Relaxed structures from a DFT study of Cu at the Σ3 (111)[1-10] symmetric tilt grain boundary in fcc Ir

They can include metastable forms and reference structures, such as a clean host or a free molecule. Learned potentials proposed many of the starting structures, and made any amorphous part.

A periodic cell (1 Cu and 143 Ir atoms), relaxed in r2SCAN with the first 12 atoms held:
144
Lattice="8.1564 -4.7091 0 8.1564 4.7091 0 0 0 26.646" pbc="T T T"
Ir 6.118 -3.532 0
Ir 8.836 -3.532 0
Ir 2.04 -1.177 0
Ir 4.758 -1.177 0
Ir 7.477 -1.177 0
Ir 10.196 -1.177 0
Ir 12.914 -1.177 0
Ir 3.399 1.177 0
Ir 6.117 1.177 0
Ir 8.836 1.177 0
Ir 11.555 1.177 0
Ir 7.477 3.532 0
Ir 7.478 -4.316 2.229
Ir 3.399 -1.963 2.232
Ir 6.118 -1.962 2.231
Ir 8.836 -1.963 2.229
Ir 11.555 -1.962 2.232
Ir 2.038 0.393 2.229
Ir 4.758 0.392 2.232
Ir 7.477 0.392 2.232
Ir 10.196 0.392 2.232
Ir 12.914 0.392 2.232
Ir 6.118 2.747 2.232
Ir 8.836 2.747 2.231
Ir 4.757 -2.746 4.441
Ir 7.476 -2.747 4.441
Ir 10.194 -2.747 4.44
Ir 0.679 -0.392 4.44
Ir 3.398 -0.393 4.442
Ir 6.116 -0.392 4.441
Ir 8.835 -0.391 4.441
Ir 11.554 -0.392 4.441
Ir 14.272 -0.393 4.441
Ir 4.757 1.963 4.441
Ir 7.476 1.962 4.441
Ir 10.194 1.962 4.441
Ir 6.117 -3.533 6.662
Ir 8.836 -3.532 6.667
Ir 2.039 -1.177 6.662
Ir 4.762 -1.18 6.674
Ir 7.477 -1.177 6.662
Ir 10.194 -1.177 6.662
Ir 12.909 -1.18 6.673
Ir 3.398 1.177 6.662
Ir 6.117 1.177 6.663
Ir 8.835 1.182 6.673
Ir 11.554 1.177 6.663
Ir 7.476 3.533 6.662
Ir 7.477 -4.316 8.889
Ir 6.117 -1.962 8.888
Ir 8.835 -1.964 8.889
Ir 11.555 -1.962 8.888
Ir 2.038 0.393 8.889
Ir 4.755 0.395 8.89
Ir 7.475 0.39 8.89
Ir 10.197 0.389 8.89
Ir 12.915 0.395 8.89
Ir 6.12 2.747 8.89
Ir 8.835 2.746 8.888
Ir 11.551 2.747 8.89
Ir 4.759 -2.744 11.098
Ir 7.479 -2.749 11.103
Ir 10.191 -2.748 11.101
Ir 0.678 -0.389 11.101
Ir 3.385 -0.385 11.104
Ir 6.115 -0.396 11.098
Ir 8.835 -0.406 11.103
Ir 11.555 -0.396 11.098
Ir 14.285 -0.385 11.103
Ir 4.754 1.966 11.099
Ir 7.479 1.963 11.098
Ir 10.19 1.963 11.099
Cu 8.837 -3.533 13.322
Ir 2.042 -1.172 13.323
Ir 4.756 -1.177 13.322
Ir 7.484 -1.179 13.322
Ir 10.189 -1.177 13.322
Ir 12.915 -1.177 13.322
Ir 3.394 1.171 13.323
Ir 6.117 1.178 13.322
Ir 8.836 1.175 13.322
Ir 11.554 1.176 13.322
Ir 14.278 1.171 13.322
Ir 7.472 3.537 13.322
Ir 4.76 -2.745 15.546
Ir 7.48 -2.749 15.542
Ir 10.192 -2.749 15.543
Ir 0.679 -0.389 15.544
Ir 3.387 -0.386 15.541
Ir 6.116 -0.396 15.546
Ir 8.836 -0.407 15.541
Ir 11.556 -0.396 15.546
Ir 14.286 -0.386 15.541
Ir 4.755 1.965 15.546
Ir 7.48 1.963 15.546
Ir 10.191 1.962 15.546
Ir 7.476 -4.316 17.756
Ir 6.116 -1.962 17.757
Ir 8.835 -1.963 17.756
Ir 11.555 -1.962 17.757
Ir 2.037 0.393 17.756
Ir 4.755 0.396 17.755
Ir 7.474 0.39 17.756
Ir 10.196 0.389 17.756
Ir 12.915 0.395 17.756
Ir 6.12 2.747 17.756
Ir 8.835 2.746 17.757
Ir 11.55 2.747 17.755
Ir 8.836 -3.532 19.978
Ir 2.039 -1.177 19.983
Ir 4.761 -1.18 19.971
Ir 7.477 -1.177 19.983
Ir 10.194 -1.177 19.983
Ir 12.909 -1.18 19.972
Ir 3.398 1.176 19.983
Ir 6.117 1.177 19.982
Ir 8.836 1.182 19.972
Ir 11.554 1.177 19.982
Ir 14.273 1.177 19.983
Ir 7.476 3.532 19.983
Ir 4.758 -2.747 22.204
Ir 7.477 -2.747 22.205
Ir 10.195 -2.748 22.205
Ir 0.68 -0.392 22.205
Ir 3.399 -0.393 22.204
Ir 6.117 -0.393 22.204
Ir 8.836 -0.392 22.204
Ir 11.555 -0.393 22.204
Ir 14.273 -0.393 22.204
Ir 4.758 1.962 22.204
Ir 7.477 1.962 22.204
Ir 10.195 1.962 22.204
Ir 7.477 -4.316 24.416
Ir 3.398 -1.962 24.414
Ir 6.116 -1.962 24.414
Ir 8.835 -1.963 24.416
Ir 11.554 -1.962 24.415
Ir 2.037 0.393 24.417
Ir 4.757 0.393 24.414
Ir 7.476 0.393 24.414
Ir 10.195 0.393 24.414
Ir 12.914 0.393 24.414
Ir 6.117 2.747 24.414
Ir 8.835 2.747 24.415

A periodic cell (1 Cu and 143 Ir atoms), relaxed in r2SCAN with the first 12 atoms held:
144
Lattice="8.1564 -4.7091 0 8.1564 4.7091 0 0 0 26.646" pbc="T T T"
Ir 6.118 -3.532 0
Ir 8.836 -3.532 0
Ir 2.04 -1.177 0
Ir 4.758 -1.177 0
Ir 7.477 -1.177 0
Ir 10.196 -1.177 0
Ir 12.914 -1.177 0
Ir 3.399 1.177 0
Ir 6.117 1.177 0
Ir 8.836 1.177 0
Ir 11.555 1.177 0
Ir 7.477 3.532 0
Ir 7.477 -4.318 2.23
Ir 3.399 -1.963 2.231
Ir 6.118 -1.962 2.231
Ir 8.838 -1.963 2.231
Ir 11.556 -1.963 2.231
Ir 2.04 0.392 2.231
Ir 4.76 0.391 2.231
Ir 7.477 0.392 2.231
Ir 10.197 0.393 2.23
Ir 12.916 0.392 2.231
Ir 6.119 2.747 2.231
Ir 8.837 2.746 2.231
Ir 4.758 -2.747 4.439
Ir 7.476 -2.748 4.437
Ir 10.196 -2.747 4.441
Ir 3.4 -0.393 4.437
Ir 6.123 -0.396 4.45
Ir 8.837 -0.391 4.437
Ir 11.555 -0.391 4.436
Ir 14.269 -0.395 4.449
Ir 4.76 1.961 4.437
Ir 7.477 1.962 4.439
Ir 10.196 1.968 4.449
Ir 8.835 4.316 4.436
Ir 6.121 -3.53 6.664
Ir 8.839 -3.532 6.662
Ir 2.04 -1.175 6.666
Ir 4.755 -1.177 6.664
Ir 7.481 -1.179 6.666
Ir 10.197 -1.18 6.662
Ir 12.913 -1.179 6.666
Ir 3.398 1.178 6.662
Ir 6.116 1.18 6.664
Ir 8.836 1.173 6.664
Ir 11.557 1.173 6.664
Ir 7.481 3.532 6.664
Ir 7.488 -4.312 8.895
Ir 6.119 -1.959 8.888
Ir 8.838 -1.963 8.882
Ir 11.557 -1.963 8.881
Ir 2.041 0.391 8.881
Ir 4.751 0.397 8.894
Ir 7.475 0.389 8.888
Ir 10.197 0.381 8.895
Ir 12.919 0.39 8.888
Ir 6.119 2.749 8.889
Ir 8.841 2.745 8.888
Ir 11.554 2.744 8.889
Ir 7.49 -2.748 11.094
Cu 10.196 -2.748 11.084
Ir 0.687 -0.383 11.094
Ir 3.394 -0.384 11.094
Ir 6.119 -0.393 11.095
Ir 8.844 -0.403 11.094
Ir 11.551 -0.404 11.094
Ir 14.275 -0.393 11.096
Ir 4.748 1.962 11.094
Ir 7.479 1.963 11.091
Ir 10.197 1.961 11.096
Ir 12.915 1.96 11.091
Ir 8.845 -3.529 13.317
Ir 2.042 -1.171 13.311
Ir 4.763 -1.176 13.319
Ir 7.486 -1.183 13.311
Ir 10.197 -1.186 13.318
Ir 12.91 -1.183 13.311
Ir 3.394 1.179 13.316
Ir 6.118 1.172 13.319
Ir 8.841 1.176 13.319
Ir 11.554 1.176 13.319
Ir 14.277 1.173 13.319
Ir 7.477 3.533 13.319
Ir 4.759 -2.748 15.547
Ir 7.478 -2.748 15.546
Ir 10.196 -2.748 15.527
Ir 0.681 -0.394 15.545
Ir 3.4 -0.393 15.547
Ir 6.12 -0.394 15.55
Ir 8.837 -0.393 15.546
Ir 11.556 -0.393 15.545
Ir 14.274 -0.394 15.549
Ir 4.759 1.961 15.547
Ir 7.478 1.962 15.547
Ir 10.197 1.962 15.549
Ir 7.478 -4.317 17.758
Ir 3.399 -1.961 17.754
Ir 6.12 -1.963 17.755
Ir 8.838 -1.964 17.757
Ir 11.554 -1.964 17.757
Ir 2.04 0.394 17.757
Ir 4.758 0.392 17.759
Ir 7.479 0.391 17.755
Ir 10.196 0.391 17.758
Ir 12.914 0.391 17.754
Ir 6.117 2.746 17.754
Ir 8.837 2.748 17.754
Ir 6.118 -3.533 19.981
Ir 8.837 -3.532 19.981
Ir 2.04 -1.178 19.981
Ir 4.759 -1.178 19.98
Ir 7.478 -1.178 19.98
Ir 10.196 -1.178 19.981
Ir 12.915 -1.178 19.981
Ir 3.4 1.177 19.981
Ir 6.119 1.177 19.98
Ir 8.837 1.177 19.981
Ir 11.557 1.177 19.98
Ir 7.478 3.531 19.98
Ir 4.758 -2.748 22.204
Ir 7.478 -2.747 22.206
Ir 10.196 -2.748 22.205
Ir 0.68 -0.393 22.206
Ir 3.399 -0.392 22.206
Ir 6.118 -0.393 22.204
Ir 8.837 -0.393 22.206
Ir 11.556 -0.393 22.206
Ir 14.274 -0.393 22.204
Ir 4.758 1.962 22.206
Ir 7.478 1.962 22.204
Ir 10.196 1.962 22.204
Ir 7.476 -4.317 24.415
Ir 3.398 -1.962 24.415
Ir 6.117 -1.962 24.415
Ir 8.836 -1.962 24.416
Ir 11.554 -1.962 24.415
Ir 2.039 0.393 24.415
Ir 4.757 0.393 24.415
Ir 7.476 0.393 24.415
Ir 10.195 0.393 24.415
Ir 12.914 0.393 24.415
Ir 6.117 2.747 24.415
Ir 8.835 2.747 24.415

A slab (1 Cu and 143 Ir atoms), relaxed in r2SCAN with the first 12 atoms held:
144
Lattice="8.1564 -4.7091 0 8.1564 4.7091 0 0 0 37.32" pbc="T T F"
Ir 6.118 -3.532 19.77
Ir 8.836 -3.532 19.77
Ir 2.04 -1.178 19.77
Ir 4.759 -1.178 19.77
Ir 7.477 -1.178 19.77
Ir 10.196 -1.178 19.77
Ir 12.915 -1.178 19.77
Ir 3.399 1.177 19.77
Ir 6.118 1.177 19.77
Ir 8.837 1.177 19.77
Ir 11.556 1.177 19.77
Ir 7.477 3.531 19.77
Cu 8.836 -3.532 6.408
Ir 4.759 -1.178 6.503
Ir 7.475 -1.173 6.512
Ir 10.196 -1.173 6.513
Ir 12.913 -1.178 6.501
Ir 3.403 1.176 6.512
Ir 6.115 1.177 6.503
Ir 8.836 1.179 6.502
Ir 11.554 1.179 6.503
Ir 14.269 1.176 6.512
Ir 7.472 3.529 6.513
Ir 10.198 3.528 6.513
Ir 7.489 -2.755 8.674
Ir 10.181 -2.755 8.673
Ir 4.76 -2.739 8.678
Ir 0.679 -0.376 8.673
Ir 3.387 -0.386 8.669
Ir 6.111 -0.398 8.678
Ir 8.835 -0.404 8.668
Ir 11.561 -0.398 8.678
Ir 14.283 -0.386 8.668
Ir 4.755 1.971 8.677
Ir 7.484 1.959 8.678
Ir 10.187 1.96 8.677
Ir 7.476 -4.317 10.88
Ir 6.115 -1.961 10.885
Ir 8.836 -1.962 10.88
Ir 11.557 -1.961 10.885
Ir 2.038 0.393 10.881
Ir 4.757 0.397 10.877
Ir 7.473 0.389 10.878
Ir 10.198 0.389 10.878
Ir 12.915 0.397 10.878
Ir 6.121 2.746 10.878
Ir 8.836 2.744 10.885
Ir 11.55 2.745 10.877
Ir 8.837 -3.532 13.105
Ir 2.04 -1.177 13.111
Ir 4.763 -1.18 13.1
Ir 7.478 -1.177 13.111
Ir 10.195 -1.177 13.111
Ir 12.911 -1.18 13.1
Ir 3.399 1.176 13.111
Ir 6.118 1.177 13.111
Ir 8.837 1.182 13.1
Ir 11.555 1.177 13.111
Ir 14.274 1.176 13.111
Ir 7.476 3.532 13.111
Ir 4.757 -2.747 15.331
Ir 7.477 -2.748 15.333
Ir 10.194 -2.748 15.333
Ir 0.679 -0.391 15.333
Ir 3.399 -0.393 15.33
Ir 6.116 -0.392 15.331
Ir 8.835 -0.391 15.331
Ir 11.555 -0.393 15.331
Ir 14.272 -0.393 15.33
Ir 4.758 1.963 15.331
Ir 7.477 1.962 15.331
Ir 10.195 1.962 15.331
Ir 7.477 -4.316 17.543
Ir 3.398 -1.962 17.541
Ir 6.117 -1.962 17.541
Ir 8.836 -1.963 17.543
Ir 11.555 -1.962 17.541
Ir 2.038 0.393 17.543
Ir 4.758 0.393 17.541
Ir 7.476 0.392 17.541
Ir 10.195 0.392 17.541
Ir 12.914 0.393 17.54
Ir 6.117 2.747 17.541
Ir 8.836 2.747 17.541
Ir 7.475 -4.316 22.001
Ir 3.396 -1.961 22.001
Ir 6.115 -1.961 22.002
Ir 8.834 -1.961 22.001
Ir 11.553 -1.961 22.002
Ir 2.037 0.394 22.001
Ir 4.756 0.394 22.001
Ir 7.474 0.394 22.001
Ir 10.194 0.394 22.001
Ir 12.912 0.394 22.001
Ir 6.115 2.748 22.002
Ir 8.834 2.748 22.002
Ir 4.756 -2.746 24.211
Ir 7.475 -2.746 24.211
Ir 10.194 -2.746 24.211
Ir 0.678 -0.391 24.211
Ir 3.397 -0.392 24.211
Ir 6.116 -0.391 24.211
Ir 8.834 -0.391 24.211
Ir 11.553 -0.392 24.211
Ir 14.272 -0.392 24.211
Ir 4.756 1.963 24.211
Ir 7.475 1.963 24.211
Ir 10.194 1.963 24.211
Ir 6.117 -3.532 26.442
Ir 8.836 -3.532 26.442
Ir 2.039 -1.177 26.442
Ir 4.758 -1.177 26.442
Ir 7.477 -1.177 26.442
Ir 10.195 -1.177 26.442
Ir 12.914 -1.177 26.442
Ir 3.398 1.177 26.442
Ir 6.117 1.177 26.442
Ir 8.836 1.177 26.442
Ir 11.555 1.177 26.442
Ir 7.477 3.532 26.442
Ir 7.475 -4.316 28.649
Ir 3.397 -1.961 28.649
Ir 6.116 -1.961 28.649
Ir 8.835 -1.961 28.649
Ir 11.553 -1.962 28.649
Ir 2.038 0.393 28.649
Ir 4.756 0.393 28.649
Ir 7.475 0.393 28.649
Ir 10.194 0.393 28.649
Ir 12.913 0.393 28.649
Ir 6.116 2.748 28.649
Ir 8.835 2.748 28.649
Ir 4.757 -2.746 30.82
Ir 7.476 -2.747 30.82
Ir 10.194 -2.747 30.82
Ir 0.679 -0.392 30.82
Ir 3.397 -0.392 30.82
Ir 6.116 -0.392 30.82
Ir 8.835 -0.392 30.82
Ir 11.554 -0.392 30.82
Ir 14.273 -0.392 30.82
Ir 4.757 1.963 30.82
Ir 7.476 1.963 30.82
Ir 10.194 1.963 30.82

A slab (1 Cu and 143 Ir atoms), relaxed in r2SCAN with the first 12 atoms held:
144
Lattice="8.1564 -4.7091 0 8.1564 4.7091 0 0 0 37.32" pbc="T T F"
Ir 6.118 -3.532 19.77
Ir 8.836 -3.532 19.77
Ir 2.04 -1.178 19.77
Ir 4.759 -1.178 19.77
Ir 7.477 -1.178 19.77
Ir 10.196 -1.178 19.77
Ir 12.915 -1.178 19.77
Ir 3.399 1.177 19.77
Ir 6.118 1.177 19.77
Ir 8.837 1.177 19.77
Ir 11.556 1.177 19.77
Ir 7.477 3.531 19.77
Ir 6.119 -3.532 6.502
Ir 8.837 -3.532 6.502
Ir 2.04 -1.178 6.502
Ir 4.759 -1.178 6.502
Ir 7.478 -1.178 6.502
Ir 10.197 -1.178 6.502
Ir 12.916 -1.178 6.502
Ir 3.4 1.177 6.502
Ir 6.119 1.177 6.502
Ir 8.838 1.177 6.502
Ir 11.556 1.177 6.502
Ir 7.478 3.531 6.502
Ir 4.759 -2.747 8.672
Ir 7.478 -2.747 8.672
Ir 10.196 -2.747 8.672
Ir 0.681 -0.393 8.672
Ir 3.399 -0.393 8.672
Ir 6.118 -0.393 8.672
Ir 8.837 -0.393 8.672
Ir 11.556 -0.393 8.672
Ir 14.275 -0.393 8.672
Ir 4.759 1.962 8.672
Ir 7.478 1.962 8.672
Ir 10.197 1.962 8.672
Ir 7.478 -4.317 10.879
Ir 3.4 -1.963 10.88
Ir 6.119 -1.963 10.88
Ir 8.838 -1.963 10.879
Ir 11.556 -1.963 10.879
Ir 2.041 0.392 10.88
Ir 4.759 0.392 10.88
Ir 7.478 0.392 10.879
Ir 10.197 0.392 10.88
Ir 12.916 0.392 10.879
Ir 6.119 2.746 10.88
Ir 8.838 2.746 10.879
Ir 6.119 -3.533 13.108
Ir 8.838 -3.533 13.108
Ir 2.041 -1.178 13.108
Ir 4.759 -1.178 13.108
Ir 7.478 -1.178 13.108
Ir 10.197 -1.178 13.108
Ir 12.916 -1.178 13.108
Ir 3.4 1.177 13.108
Ir 6.119 1.177 13.108
Ir 8.838 1.176 13.108
Ir 11.556 1.176 13.108
Ir 7.479 3.531 13.108
Ir 4.758 -2.747 15.331
Ir 7.477 -2.747 15.332
Ir 10.196 -2.747 15.331
Ir 0.68 -0.393 15.331
Ir 3.399 -0.393 15.331
Ir 6.118 -0.393 15.331
Ir 8.836 -0.392 15.331
Ir 11.555 -0.392 15.331
Ir 14.274 -0.393 15.331
Ir 4.758 1.962 15.332
Ir 7.477 1.962 15.331
Ir 10.196 1.962 15.332
Ir 7.477 -4.316 17.541
Ir 3.398 -1.962 17.541
Ir 6.117 -1.962 17.543
Ir 8.836 -1.962 17.541
Ir 11.556 -1.962 17.541
Ir 2.039 0.392 17.541
Ir 4.758 0.393 17.541
Ir 7.477 0.392 17.543
Ir 10.196 0.392 17.543
Ir 12.914 0.392 17.543
Ir 6.118 2.747 17.543
Ir 8.836 2.746 17.541
Ir 3.397 -1.961 21.997
Ir 6.119 -1.963 22.01
Ir 8.834 -1.959 21.997
Ir 11.551 -1.959 21.997
Ir 2.036 0.394 22.002
Ir 4.756 0.393 21.997
Ir 7.474 0.394 22.001
Ir 10.193 0.4 22.009
Ir 12.911 0.394 22.001
Ir 15.629 0.392 21.997
Ir 6.109 2.746 22.01
Ir 8.832 2.748 21.997
Ir 7.477 -2.747 24.211
Ir 10.192 -2.748 24.209
Ir 0.678 -0.39 24.209
Ir 3.393 -0.39 24.21
Ir 6.111 -0.388 24.21
Ir 8.832 -0.394 24.21
Ir 11.552 -0.394 24.209
Ir 14.272 -0.389 24.21
Ir 4.752 1.962 24.212
Ir 7.476 1.965 24.209
Ir 10.192 1.967 24.212
Ir 12.907 1.964 24.21
Ir 8.827 -3.527 26.432
Ir 4.744 -1.17 26.446
Ir 7.471 -1.174 26.443
Ir 10.192 -1.19 26.445
Ir 12.913 -1.175 26.442
Ir 3.402 1.183 26.431
Ir 6.118 1.18 26.442
Ir 8.833 1.176 26.442
Ir 11.553 1.175 26.442
Ir 14.268 1.179 26.443
Ir 7.486 3.54 26.445
Ir 10.192 3.525 26.431
Ir 7.487 -4.312 28.646
Ir 6.109 -1.958 28.644
Ir 8.837 -1.975 28.646
Ir 11.544 -1.975 28.647
Ir 3.384 -1.948 28.645
Cu 2.035 0.394 28.594
Ir 4.738 0.397 28.645
Ir 7.473 0.395 28.646
Ir 10.191 0.39 28.642
Ir 12.909 0.393 28.646
Ir 6.116 2.751 28.642
Ir 8.841 2.762 28.647
Ir 7.482 -2.751 30.8
Ir 10.19 -2.764 30.788
Ir 0.691 -0.38 30.788
Ir 3.377 -0.381 30.789
Ir 6.109 -0.386 30.808
Ir 8.828 -0.395 30.81
Ir 11.551 -0.395 30.809
Ir 14.271 -0.385 30.81
Ir 4.743 1.958 30.799
Ir 7.476 1.965 30.809
Ir 10.191 1.976 30.799
Ir 12.904 1.965 30.808

A slab (1 Cu and 144 Ir atoms), relaxed in r2SCAN with the first 12 atoms held:
145
Lattice="8.1564 -4.7091 0 8.1564 4.7091 0 0 0 37.32" pbc="T T F"
Ir 6.118 -3.532 19.77
Ir 8.836 -3.532 19.77
Ir 2.04 -1.178 19.77
Ir 4.759 -1.178 19.77
Ir 7.477 -1.178 19.77
Ir 10.196 -1.178 19.77
Ir 12.915 -1.178 19.77
Ir 3.399 1.177 19.77
Ir 6.118 1.177 19.77
Ir 8.837 1.177 19.77
Ir 11.556 1.177 19.77
Ir 7.477 3.531 19.77
Ir 6.118 -3.532 6.502
Ir 8.836 -3.532 6.502
Ir 2.039 -1.178 6.502
Ir 4.758 -1.178 6.502
Ir 7.477 -1.178 6.502
Ir 10.196 -1.178 6.502
Ir 12.915 -1.178 6.502
Ir 3.399 1.177 6.502
Ir 6.118 1.177 6.502
Ir 8.836 1.177 6.502
Ir 11.555 1.177 6.502
Ir 7.477 3.532 6.502
Ir 4.758 -2.747 8.672
Ir 7.477 -2.747 8.672
Ir 10.196 -2.747 8.672
Ir 0.68 -0.393 8.673
Ir 3.399 -0.393 8.672
Ir 6.117 -0.393 8.673
Ir 8.836 -0.393 8.672
Ir 11.555 -0.393 8.672
Ir 14.274 -0.393 8.672
Ir 4.758 1.962 8.672
Ir 7.477 1.962 8.672
Ir 10.196 1.962 8.672
Ir 7.478 -4.317 10.88
Ir 3.399 -1.963 10.88
Ir 6.118 -1.963 10.88
Ir 8.837 -1.963 10.88
Ir 11.556 -1.963 10.88
Ir 2.04 0.392 10.88
Ir 4.759 0.392 10.88
Ir 7.478 0.392 10.88
Ir 10.196 0.392 10.88
Ir 12.915 0.392 10.88
Ir 6.118 2.746 10.88
Ir 8.837 2.746 10.88
Ir 6.118 -3.533 13.108
Ir 8.837 -3.533 13.108
Ir 2.04 -1.178 13.108
Ir 4.759 -1.178 13.108
Ir 7.478 -1.178 13.108
Ir 10.197 -1.178 13.108
Ir 12.915 -1.178 13.108
Ir 3.399 1.177 13.108
Ir 6.118 1.177 13.108
Ir 8.837 1.177 13.108
Ir 11.556 1.177 13.108
Ir 7.478 3.531 13.108
Ir 4.758 -2.747 15.332
Ir 7.477 -2.747 15.331
Ir 10.196 -2.747 15.332
Ir 0.68 -0.393 15.332
Ir 3.399 -0.393 15.332
Ir 6.117 -0.393 15.332
Ir 8.836 -0.393 15.332
Ir 11.555 -0.393 15.332
Ir 14.274 -0.393 15.331
Ir 4.758 1.962 15.332
Ir 7.477 1.962 15.332
Ir 10.196 1.962 15.332
Ir 7.477 -4.317 17.542
Ir 3.399 -1.962 17.542
Ir 6.117 -1.962 17.542
Ir 8.836 -1.962 17.542
Ir 11.555 -1.962 17.542
Ir 2.039 0.392 17.542
Ir 4.758 0.392 17.541
Ir 7.477 0.392 17.542
Ir 10.196 0.392 17.542
Ir 12.914 0.392 17.542
Ir 6.117 2.747 17.541
Ir 8.836 2.747 17.542
Ir 7.473 -4.316 22.001
Ir 3.396 -1.962 22.002
Ir 6.115 -1.961 22.002
Ir 8.833 -1.96 22.002
Ir 11.552 -1.96 22.002
Ir 2.036 0.393 22.002
Ir 4.756 0.393 22.002
Ir 7.475 0.394 22.001
Ir 10.193 0.394 22.001
Ir 12.912 0.394 22.001
Ir 6.115 2.749 22.002
Ir 8.833 2.748 22.001
Ir 4.756 -2.744 24.212
Ir 7.476 -2.747 24.212
Ir 10.194 -2.746 24.21
Ir 0.679 -0.391 24.209
Ir 3.396 -0.391 24.21
Ir 6.113 -0.39 24.209
Ir 8.835 -0.392 24.212
Ir 11.553 -0.393 24.209
Ir 14.27 -0.392 24.212
Ir 4.755 1.963 24.21
Ir 7.473 1.962 24.213
Ir 10.193 1.965 24.212
Ir 6.117 -3.532 26.443
Ir 8.834 -3.53 26.442
Ir 4.757 -1.179 26.442
Ir 7.472 -1.175 26.435
Ir 10.193 -1.177 26.442
Ir 12.916 -1.176 26.442
Ir 3.398 1.177 26.444
Ir 6.119 1.179 26.442
Ir 8.836 1.177 26.443
Ir 11.554 1.172 26.435
Ir 7.481 3.535 26.435
Ir 10.196 3.529 26.442
Ir 6.117 -1.958 28.648
Ir 7.472 0.391 28.649
Ir 10.198 0.393 28.649
Ir 12.908 0.393 28.649
Ir 15.634 0.39 28.649
Ir 8.833 2.752 28.648
Ir 3.396 -1.956 28.653
Ir 8.838 -1.964 28.652
Ir 11.553 -1.966 28.652
Ir 2.042 0.396 28.652
Ir 4.751 0.396 28.652
Ir 6.111 2.746 28.652
Ir 7.469 -2.751 30.818
Ir 4.763 -2.749 30.817
Ir 10.154 -2.724 30.84
Ir 3.396 -0.437 30.84
Ir 6.121 -0.395 30.822
Ir 8.835 -0.384 30.818
Ir 11.553 -0.386 30.823
Ir 14.271 -0.384 30.818
Ir 4.795 1.986 30.84
Ir 7.481 1.958 30.817
Ir 10.187 1.96 30.818
Ir 8.829 4.315 30.823
Cu 3.398 1.179 32.737
